Relaxed structures: Pm-3m TmIn3(100) on P21/c HfO2(11-1)

4 cells of TmIn3(100) on 2 of HfO2(11-1), with [011] along [101]; the film is strained by +4.4% and +0.7% in the plane and −2.2% along its normal. The learned potential PET-MAD placed the film on the substrate, for up to three pairs of terminations. DFT then relaxed up to 6 Å on each side of the interface, with the rest of the substrate held and the rest of the film rigid, and the same atoms of each slab alone.

The interface (48 Hf, 36 In, 96 O and 12 Tm atoms), relaxed in r2SCAN+rVV10:
192
Lattice="6.7011 0 0 -0.268 13.0119 0 0 0 44.8" pbc="T T F"
O 4.355 2.137 6.651
O 0.871 8.643 6.651
O 1.393 1.304 7.097
O 4.61 7.81 7.097
O 6.086 4.485 7.196
O 2.601 10.991 7.196
Hf 6.097 2.254 7.546
Hf 2.613 8.76 7.546
O 5.948 0.157 7.601
O 2.463 6.662 7.601
O 3.078 4.288 7.759
Hf 4.458 5.872 7.82
O 6.294 10.794 7.759
Hf 0.974 12.378 7.82
Hf 2.988 2.244 8.082
Hf 1.156 5.16 8.107
Hf 6.205 8.75 8.082
Hf 4.373 11.666 8.107
O 3.2 0.106 8.605
O 6.416 6.612 8.605
O 1.008 3.191 8.809
O 4.224 9.697 8.809
O 4.912 2.403 9.141
O 1.428 8.909 9.141
O 4.22 6.134 9.782
O 0.735 12.64 9.782
O 1.455 5.437 10.164
O 4.672 11.943 10.164
O 2.738 2.02 10.381
O 5.955 8.526 10.381
Hf 6.169 6.36 10.705
Hf 2.684 12.866 10.705
Hf 1.229 3.392 10.945
O 5.993 4.32 10.861
Hf 4.445 9.898 10.945
O 2.509 10.826 10.861
Hf 4.686 2.76 11.134
Hf 1.202 9.266 11.134
O 6.627 1.845 11.248
O 3.143 8.351 11.248
Hf 2.943 6.339 11.411
Hf 6.16 12.845 11.411
O 3.189 4.167 11.71
O 6.406 10.673 11.71
O 4.451 0.744 11.919
O 0.967 7.249 11.919
O 4.879 6.458 12.289
O 1.394 12.964 12.289
O 1.018 3.814 12.958
O 4.235 10.32 12.958
O 4.93 3.023 13.329
O 1.446 9.529 13.329
O 2.709 6.116 13.538
O 5.926 12.622 13.538
Hf 2.956 3.932 13.847
Hf 6.173 10.438 13.847
O 2.761 1.908 13.988
O 5.977 8.414 13.988
Hf 4.698 1.02 14.107
Hf 1.214 7.525 14.107
Hf 1.467 0.35 14.279
Hf 4.683 6.856 14.279
O -0.08 5.967 14.398
O 3.136 12.473 14.398
Hf 6.426 3.943 14.539
Hf 2.941 10.449 14.539
O -0.029 1.759 14.848
O 3.188 8.265 14.848
O 4.452 4.853 15.057
O 0.967 11.358 15.057
O 1.662 4.062 15.427
O 4.879 10.568 15.427
O 4.503 1.417 16.097
O 1.018 7.923 16.097
O 1.714 0.626 16.467
O 4.93 7.132 16.467
O 6.194 3.72 16.676
O 2.709 10.225 16.676
Hf 6.441 1.535 16.986
Hf 2.956 8.041 16.986
O 2.761 6.017 17.126
O 5.977 12.523 17.126
Hf 4.698 5.129 17.245
Hf 1.214 11.635 17.245
Hf 1.467 4.459 17.417
Hf 4.683 10.965 17.417
O 3.404 3.57 17.537
O -0.08 10.076 17.537
Hf 3.209 1.546 17.677
Hf 6.426 8.052 17.677
O -0.029 5.868 17.987
O 3.188 12.374 17.987
O 1.235 2.456 18.195
O 4.452 8.962 18.195
O 5.147 1.665 18.566
O 1.662 8.171 18.566
O 4.503 5.526 19.235
O 1.018 12.032 19.235
O 1.709 4.744 19.608
O 4.938 11.225 19.615
O 2.981 1.314 19.825
O 6.196 7.845 19.806
Hf 6.447 5.651 20.113
Hf 2.951 12.15 20.144
O 6.239 3.631 20.291
O 2.766 10.132 20.321
Hf 1.482 2.725 20.377
Hf 4.704 9.236 20.402
O 0.19 1.157 20.643
Hf 4.957 2.048 20.568
Hf 1.464 8.566 20.557
O 3.39 7.692 20.656
Hf 3.192 5.673 20.808
Hf 6.431 12.152 20.83
O 3.47 3.481 21.115
O -0.021 9.959 21.185
O 4.727 0.021 21.358
O 1.221 6.596 21.357
O 5.153 5.913 21.665
O 1.643 12.283 21.731
O 1.281 3.069 22.353
O 4.548 9.55 22.422
O 5.214 2.234 22.714
O 1.686 8.806 22.811
O 2.967 5.426 22.907
O 6.191 11.916 23.001
Hf 3.213 3.201 23.244
Hf 6.46 9.734 23.348
O 3.01 1.184 23.389
Hf 4.962 0.302 23.562
Hf 4.968 6.088 23.633
Hf 1.588 6.83 23.617
O 0.256 5.294 23.696
Hf 1.417 12.681 23.734
O 3.399 11.749 23.775
Hf -0.011 3.285 23.916
O 6.321 7.716 23.909
Hf 3.224 9.717 23.982
O 4.764 4.151 24.199
O 3.609 7.562 24.219
O 0.169 1.105 24.382
O 1.257 10.709 24.557
O 1.945 3.446 24.83
O 5.115 9.765 24.922
Tm 5.228 8.023 26.217
In 3.272 0.847 26.358
Tm 6.441 1.228 26.56
In 1.864 7.712 26.614
Tm 1.987 4.416 26.677
In 5.514 4.612 26.698
In 5.062 11.345 26.717
Tm 1.623 10.989 26.773
In 3.928 2.858 28.753
In 3.677 6.227 28.794
In 3.617 9.397 28.808
In 0.331 6.157 28.899
In 0.147 9.278 28.854
In 0.567 2.9 29.02
In 3.525 12.671 29.046
In 0.27 12.62 29.079
In 5.452 4.508 31.114
In 1.99 7.739 31.127
In 5.275 10.989 31.14
In 2.177 1.265 31.198
Tm 5.511 1.276 31.183
Tm 2.149 4.526 31.169
Tm 5.319 7.744 31.163
Tm 1.93 10.939 31.156
In 0.441 2.866 33.38
In 3.792 2.866 33.38
In 0.374 6.119 33.38
In 3.725 6.119 33.38
In 0.307 9.372 33.38
In 3.658 9.372 33.38
In 0.24 12.625 33.38
In 3.591 12.625 33.38
Tm 5.5 1.236 35.607
Tm 2.083 4.489 35.607
Tm 5.366 7.742 35.607
Tm 1.949 10.995 35.607
In 2.149 1.237 35.721
In 5.433 4.49 35.721
In 2.015 7.743 35.721
In 5.299 10.996 35.721
In 0.443 2.862 38.018
In 3.792 2.864 38.013
In 0.375 6.117 38.013
In 3.726 6.115 38.018
In 0.309 9.368 38.018
In 3.658 9.369 38.013
In 0.241 12.622 38.013
In 3.592 12.621 38.018

The strained slab of Pm-3m TmIn3(100) alone (36 In and 12 Tm atoms), relaxed in r2SCAN+rVV10:
48
Lattice="6.7011 0 0 -0.268 13.0119 0 0 0 25.6" pbc="T T F"
In 2.159 1.239 7.092
In 5.442 4.492 7.092
In 2.025 7.745 7.092
In 5.308 10.998 7.092
Tm 5.509 1.239 7.289
Tm 2.091 4.492 7.289
Tm 5.375 7.745 7.289
Tm 1.957 10.998 7.289
In 0.45 2.865 9.423
In 3.801 2.865 9.412
In 0.383 6.118 9.412
In 3.734 6.118 9.423
In 0.316 9.371 9.423
In 3.667 9.371 9.412
In 0.249 12.624 9.412
In 3.6 12.624 9.423
In 2.16 1.238 11.696
Tm 5.511 1.238 11.683
Tm 2.094 4.491 11.683
In 5.444 4.491 11.696
In 2.026 7.744 11.696
Tm 5.377 7.744 11.683
Tm 1.96 10.997 11.683
In 5.31 10.997 11.696
In 0.452 2.865 13.921
In 3.802 2.865 13.921
In 0.385 6.118 13.921
In 3.735 6.118 13.921
In 0.318 9.371 13.921
In 3.668 9.371 13.921
In 0.251 12.624 13.921
In 3.601 12.624 13.921
Tm 5.511 1.234 16.148
Tm 2.093 4.487 16.148
Tm 5.377 7.741 16.148
Tm 1.959 10.993 16.148
In 2.16 1.236 16.262
In 5.443 4.489 16.262
In 2.026 7.742 16.262
In 5.309 10.995 16.262
In 0.453 2.861 18.559
In 3.803 2.862 18.554
In 0.385 6.115 18.554
In 3.736 6.114 18.559
In 0.319 9.367 18.559
In 3.669 9.368 18.554
In 0.251 12.621 18.554
In 3.603 12.62 18.559

The interface (48 Hf, 36 In, 96 O and 12 Tm atoms), relaxed in r2SCAN+rVV10:
192
Lattice="6.7011 0 0 -0.268 13.0119 0 0 0 44.8" pbc="T T F"
O 4.355 2.137 6.606
O 0.871 8.643 6.606
O 1.393 1.304 7.053
O 4.61 7.81 7.053
O 6.086 4.485 7.152
O 2.601 10.991 7.152
Hf 6.097 2.254 7.502
Hf 2.613 8.76 7.502
O 5.948 0.157 7.556
O 2.463 6.662 7.556
O 3.078 4.288 7.715
O 6.294 10.794 7.715
Hf 4.458 5.872 7.776
Hf 0.974 12.378 7.776
Hf 2.988 2.244 8.037
Hf 6.205 8.75 8.037
Hf 1.156 5.16 8.062
Hf 4.373 11.666 8.062
O 3.2 0.106 8.56
O 6.416 6.612 8.56
O 1.008 3.191 8.765
O 4.224 9.697 8.765
O 4.912 2.403 9.097
O 1.428 8.909 9.097
O 4.22 6.134 9.737
O 0.735 12.64 9.737
O 1.455 5.437 10.12
O 4.672 11.943 10.12
O 2.738 2.02 10.337
O 5.955 8.526 10.337
Hf 6.169 6.36 10.661
Hf 2.684 12.866 10.661
O 5.993 4.32 10.816
O 2.509 10.826 10.816
Hf 1.229 3.392 10.9
Hf 4.445 9.898 10.9
Hf 4.686 2.76 11.09
Hf 1.202 9.266 11.09
O 6.627 1.845 11.203
O 3.143 8.351 11.203
Hf 2.943 6.339 11.367
Hf 6.16 12.845 11.367
O 3.189 4.167 11.665
O 6.406 10.673 11.665
O 4.451 0.744 11.874
O 0.967 7.249 11.874
O 4.879 6.458 12.245
O 1.394 12.964 12.245
O 1.018 3.814 12.914
O 4.235 10.32 12.914
O 4.93 3.023 13.284
O 1.446 9.529 13.284
O 2.709 6.116 13.493
O 5.926 12.622 13.493
Hf 2.956 3.932 13.803
Hf 6.173 10.438 13.803
O 2.761 1.908 13.943
O 5.977 8.414 13.943
Hf 4.698 1.02 14.063
Hf 1.214 7.525 14.063
Hf 1.467 0.35 14.234
Hf 4.683 6.856 14.234
O -0.08 5.967 14.354
O 3.136 12.473 14.354
Hf 6.426 3.943 14.494
Hf 2.941 10.449 14.494
O -0.029 1.759 14.804
O 3.188 8.265 14.804
O 4.452 4.853 15.012
O 0.967 11.358 15.012
O 1.662 4.062 15.383
O 4.879 10.568 15.383
O 4.503 1.417 16.052
O 1.018 7.923 16.052
O 1.714 0.626 16.423
O 4.93 7.132 16.423
O 6.194 3.72 16.631
O 2.709 10.225 16.631
Hf 6.441 1.535 16.941
Hf 2.956 8.041 16.941
O 2.761 6.017 17.081
O 5.977 12.523 17.081
Hf 4.698 5.129 17.201
Hf 1.214 11.635 17.201
Hf 1.467 4.459 17.373
Hf 4.683 10.965 17.373
O 3.404 3.57 17.492
O -0.08 10.076 17.492
Hf 3.209 1.546 17.633
Hf 6.426 8.052 17.633
O -0.029 5.868 17.942
O 3.188 12.374 17.942
O 1.235 2.456 18.151
O 4.452 8.962 18.151
O 5.147 1.665 18.521
O 1.662 8.171 18.521
O 4.503 5.526 19.191
O 1.018 12.032 19.191
O 1.71 4.744 19.564
O 4.927 11.25 19.564
O 2.975 1.319 19.773
O 6.192 7.825 19.773
Hf 6.439 5.646 20.078
Hf 2.955 12.152 20.08
O 6.236 3.627 20.209
O 2.753 10.133 20.212
Hf 1.477 2.73 20.335
Hf 4.694 9.238 20.34
Hf 4.942 2.073 20.521
Hf 1.458 8.579 20.521
O 0.185 1.174 20.631
O 3.401 7.679 20.635
Hf 3.206 5.649 20.779
Hf 6.426 12.155 20.778
O 3.435 3.463 21.093
O -0.047 9.971 21.089
O 4.722 0.057 21.314
O 1.233 6.565 21.314
O 5.15 5.794 21.677
O 1.667 12.307 21.678
O 1.258 3.173 22.319
O 4.483 9.678 22.323
O 5.175 2.34 22.673
O 1.686 8.857 22.678
O 2.961 5.386 22.903
O 6.188 11.896 22.901
Hf 3.204 3.243 23.284
Hf 6.431 9.752 23.284
Hf 5.021 0.343 23.45
O 3.062 1.217 23.46
Hf 1.532 6.852 23.454
O 6.273 7.724 23.467
Hf 4.937 6.16 23.645
Hf 1.456 12.666 23.654
O 0.213 5.323 23.849
O 3.438 11.821 23.824
Hf 0.023 3.239 23.884
Hf 3.248 9.742 23.893
O 3.459 7.599 24.033
O 0.236 1.081 24.077
O 4.749 4.16 24.401
O 1.269 10.673 24.421
O 1.846 3.346 24.834
O 5.092 9.866 24.836
In 5.001 0.944 26.595
In 1.581 7.398 26.572
In 1.939 0.803 26.794
In 4.934 4.212 26.814
In 1.809 4.295 26.805
In 4.803 7.266 26.828
In 1.611 10.771 26.804
In 4.878 10.822 26.772
In 0.057 2.433 28.739
In -0.115 8.943 28.768
Tm 3.222 9.072 28.992
Tm -0.211 12.225 29.038
Tm 3.396 2.563 29.076
Tm 0.023 5.691 29.075
In 3.32 5.862 29.143
In 3.181 12.369 29.131
In 1.691 0.934 31.239
In 1.588 7.447 31.245
In 4.998 7.453 31.24
In 1.512 10.645 31.232
In 4.886 10.646 31.237
In 5.125 0.935 31.251
In 1.674 4.141 31.261
In 5.052 4.152 31.256
In 0.036 2.539 33.464
Tm 3.387 2.539 33.464
Tm -0.031 5.793 33.464
In 3.32 5.793 33.464
In -0.098 9.045 33.464
Tm 3.253 9.045 33.464
Tm -0.165 12.298 33.464
In 3.186 12.298 33.464
In 1.739 0.916 35.742
In 5.094 0.916 35.747
In 1.676 4.169 35.747
In 5.023 4.169 35.742
In 1.605 7.422 35.742
In 4.96 7.422 35.747
In 1.542 10.675 35.747
In 4.889 10.675 35.742
Tm 3.382 2.541 37.909
Tm -0.036 5.794 37.909
Tm 3.248 9.047 37.909
Tm -0.17 12.3 37.909
In 0.033 2.542 38.084
In 3.317 5.795 38.084
In -0.101 9.048 38.084
In 3.183 12.301 38.084

The strained slab of Pm-3m TmIn3(100) alone (36 In and 12 Tm atoms), relaxed in r2SCAN+rVV10:
48
Lattice="6.7011 0 0 -0.268 13.0119 0 0 0 25.6" pbc="T T F"
In 1.732 0.958 7.119
In 5.081 0.958 7.129
In 1.664 4.211 7.125
In 5.013 4.211 7.118
In 1.598 7.462 7.117
In 4.944 7.462 7.127
In 1.532 10.72 7.123
In 4.879 10.718 7.116
In 0.021 2.586 9.39
In 3.303 5.837 9.393
In -0.114 9.092 9.386
In 3.17 12.343 9.393
Tm 3.372 2.584 9.499
Tm -0.047 5.839 9.498
Tm 3.237 9.09 9.497
Tm -0.181 12.345 9.498
In 1.728 0.96 11.704
In 5.08 0.96 11.696
In 1.662 4.213 11.696
In 5.013 4.213 11.703
In 1.594 7.466 11.703
In 4.946 7.466 11.695
In 1.528 10.718 11.695
In 4.879 10.718 11.703
In 0.021 2.586 13.938
Tm 3.372 2.586 13.938
Tm -0.046 5.839 13.938
In 3.305 5.839 13.938
In -0.113 9.092 13.938
Tm 3.238 9.092 13.938
Tm -0.179 12.345 13.938
In 3.171 12.345 13.938
In 1.724 0.962 16.216
In 5.079 0.963 16.221
In 1.661 4.216 16.221
In 5.008 4.215 16.216
In 1.59 7.468 16.216
In 4.945 7.469 16.221
In 1.528 10.722 16.221
In 4.874 10.721 16.216
Tm 3.367 2.588 18.383
Tm -0.051 5.841 18.383
Tm 3.233 9.094 18.383
Tm -0.185 12.347 18.383
In 0.018 2.589 18.558
In 3.302 5.841 18.558
In -0.116 9.095 18.558
In 3.168 12.348 18.558
